Relaxed structures: Fd-3m MgAl2O4(110) on F-43m AlAs(110)

1 cell of MgAl2O4(110) on 2 of AlAs(110), with [1-10] along [001]; the film is strained by −0.6% and −0.6% in the plane and +0.4% along its normal. The learned potential PET-MAD placed the film on the substrate, for up to three pairs of terminations. DFT then relaxed up to 6 Å on each side of the interface, with the rest of the substrate held and the rest of the film rigid, and the same atoms of each slab alone.

The interface (46 Al, 18 As, 14 Mg and 56 O atoms), relaxed in r2SCAN+rVV10:
134
Lattice="0 5.6672 0 -8.0146 0 0 0 0 51.2" pbc="T T F"
As -6.015 4.08 6.642
As -2.008 4.08 6.642
Al -4.011 5.238 7.322
Al -0.003 5.238 7.322
Al -6.01 2.849 8.764
Al -2.003 2.849 8.764
As -4.008 1.425 8.877
As -0.001 1.425 8.877
As -6.01 4.222 10.841
As -2.003 4.222 10.841
Al -8.013 5.653 10.88
Al -4.006 5.653 10.88
As -4.007 1.417 12.863
As 0 1.417 12.863
Al -6.011 2.834 12.863
Al -2.004 2.834 12.863
Al -4.007 0 14.867
Al 0 0 14.867
As -6.011 4.25 14.867
As -2.004 4.25 14.867
As -4.007 1.417 16.871
As 0 1.417 16.871
Al -6.011 2.834 16.871
Al -2.004 2.834 16.871
Al -0.007 0.01 18.89
As -6.024 4.246 18.876
As -1.996 4.244 18.866
Al -4.006 5.652 18.853
As -3.999 1.421 20.826
As -0.015 1.396 20.939
Al -6.015 2.81 20.862
Al -2.007 2.866 20.901
Al -3.909 5.541 22.698
Al -0.151 5.479 22.826
As -2.059 4.022 23.027
As -6.003 4.12 22.951
O -4.229 0.789 24.221
O -7.822 0.6 24.505
Al -5.935 0.558 24.574
Mg -4.95 3.455 25.587
Mg -2.916 0.686 25.688
O -6.131 1.921 25.792
Al -0.005 1.98 25.94
O -1.747 2.165 25.892
O -6.085 5.028 25.923
O -1.749 4.881 25.985
Al -8.013 4.992 26.011
O -7.971 3.476 26.991
Al -1.992 3.491 27.125
O -7.787 0.675 27.197
Al -5.904 0.662 27.306
O -4.044 0.668 27.349
O -3.877 3.487 27.293
Al -3.925 2.083 28.638
O -2.05 2.249 28.646
Al -3.927 4.903 28.634
Mg -1 0.657 28.695
O -5.825 1.934 28.665
Mg -6.941 3.493 28.655
O -2.052 4.733 28.664
O -5.826 5.058 28.68
O -4.045 0.66 29.923
O -3.833 3.492 29.923
Al -5.942 0.659 30.079
Al -1.935 3.492 30.079
O -7.841 0.658 30.235
O -0.037 3.493 30.235
Mg -2.945 0.657 31.51
O -6.045 1.924 31.51
Al -7.946 2.075 31.51
O -1.833 2.228 31.51
Mg -4.933 3.494 31.511
O -1.83 4.755 31.51
Al -7.946 4.909 31.51
O -6.048 5.063 31.51
O -7.841 0.658 32.786
O -0.038 3.494 32.786
Al -5.943 0.659 32.942
Al -1.935 3.493 32.942
O -4.045 0.66 33.097
O -3.833 3.492 33.097
Mg -0.925 0.66 34.373
O -5.837 1.922 34.372
Al -3.939 2.075 34.373
O -2.041 2.23 34.373
Mg -6.952 3.491 34.373
O -2.038 4.758 34.373
Al -3.939 4.909 34.373
O -5.84 5.061 34.372
O -4.045 0.66 35.648
O -3.833 3.492 35.648
Al -5.942 0.659 35.804
Al -1.935 3.492 35.804
O -7.841 0.658 35.96
O -0.037 3.493 35.96
Mg -2.945 0.657 37.235
O -6.045 1.924 37.235
Al -7.946 2.075 37.235
O -1.833 2.228 37.235
Mg -4.933 3.494 37.236
O -1.83 4.755 37.235
Al -7.946 4.909 37.235
O -6.048 5.063 37.235
O -7.841 0.658 38.511
O -0.038 3.494 38.511
Al -5.943 0.659 38.667
Al -1.935 3.493 38.667
O -4.045 0.66 38.822
O -3.833 3.492 38.822
Mg -1.005 0.659 40.04
O -5.832 1.936 40.064
Al -3.917 2.075 40.101
O -2.045 2.25 40.089
Mg -6.976 3.491 40.117
O -2.048 4.739 40.09
Al -3.919 4.91 40.102
O -5.831 5.046 40.069
Al -5.922 0.658 41.414
O -4.063 0.66 41.408
O -3.853 3.493 41.389
O -7.8 0.651 41.529
Al -1.986 3.5 41.636
O -0.022 3.502 41.785
Al -0.054 1.955 42.793
Al -0.052 5.035 42.81
O -6.15 2.006 42.861
O -1.808 2.152 42.869
Mg -4.931 3.474 42.946
O -1.812 4.843 42.882
O -6.122 4.979 42.906
Mg -2.99 0.671 43.218
Al -5.981 0.68 44.087
O -7.789 0.667 44.154
O -4.377 0.765 44.581

The strained slab of Fd-3m MgAl2O4(110) alone (28 Al, 14 Mg and 56 O atoms), relaxed in r2SCAN+rVV10:
98
Lattice="0 5.6672 0 -8.0146 0 0 0 0 33.6" pbc="T T F"
O -4.433 1.477 6.688
O -7.775 0.725 6.907
Al -5.978 0.799 7.032
Mg -3.013 0.733 7.889
Mg -4.835 3.25 7.95
O -6.009 4.942 7.983
O -1.84 4.86 8.117
O -1.809 2.163 8.223
Al -0.059 5.03 8.183
Al -0.075 1.948 8.323
O -6.231 1.991 8.372
O -0.043 3.537 9.262
Al -2.008 3.531 9.412
O -7.823 0.571 9.528
O -3.878 3.478 9.643
Al -5.942 0.655 9.673
O -4.078 0.654 9.66
Mg -6.985 3.481 10.926
Al -3.94 4.89 10.948
Mg -1.017 0.641 11.031
O -5.849 1.92 11.029
Al -3.926 2.069 10.96
O -2.049 2.241 10.971
O -2.068 4.729 10.953
O -5.84 5.03 10.984
O -4.053 0.645 12.242
O -3.841 3.477 12.242
Al -5.95 0.644 12.398
Al -1.943 3.477 12.398
O -7.848 0.643 12.554
O -0.045 3.478 12.554
Mg -2.952 0.642 13.829
O -6.053 1.909 13.829
Al -7.954 2.06 13.829
O -1.84 2.213 13.829
Mg -4.94 3.479 13.83
O -1.837 4.74 13.829
Al -7.954 4.894 13.829
O -6.056 5.048 13.829
O -7.848 0.643 15.104
O -0.046 3.479 15.105
Al -5.95 0.644 15.261
Al -1.943 3.478 15.261
O -4.052 0.645 15.416
O -3.841 3.477 15.416
Mg -0.933 0.645 16.692
O -5.845 1.907 16.691
Al -3.947 2.061 16.692
O -2.048 2.215 16.692
Mg -6.96 3.476 16.692
O -2.046 4.742 16.691
Al -3.947 4.894 16.692
O -5.847 5.046 16.691
O -4.053 0.645 17.967
O -3.841 3.477 17.967
Al -5.95 0.644 18.123
Al -1.943 3.477 18.123
O -7.848 0.643 18.279
O -0.045 3.478 18.279
Mg -2.952 0.642 19.554
O -6.053 1.909 19.554
Al -7.954 2.06 19.554
O -1.84 2.213 19.554
Mg -4.94 3.479 19.555
O -1.837 4.74 19.553
Al -7.954 4.894 19.554
O -6.056 5.048 19.554
O -7.848 0.643 20.829
O -0.046 3.479 20.829
Al -5.95 0.644 20.986
Al -1.943 3.478 20.985
O -4.052 0.645 21.141
O -3.841 3.477 21.141
Mg -1.013 0.644 22.359
O -5.84 1.921 22.383
Al -3.925 2.06 22.42
O -2.052 2.235 22.408
Mg -6.983 3.476 22.436
O -2.055 4.724 22.409
Al -3.926 4.895 22.421
O -5.839 5.031 22.388
Al -5.929 0.643 23.733
O -4.07 0.646 23.727
O -3.86 3.478 23.708
O -7.808 0.636 23.847
Al -1.994 3.485 23.955
O -0.03 3.487 24.104
Al -0.062 1.94 25.111
Al -0.06 5.02 25.129
O -6.157 1.991 25.18
O -1.815 2.137 25.188
O -1.82 4.828 25.2
O -6.13 4.964 25.224
Mg -4.938 3.459 25.265
Mg -2.997 0.656 25.537
Al -5.989 0.665 26.405
O -7.796 0.653 26.473
O -4.385 0.75 26.9
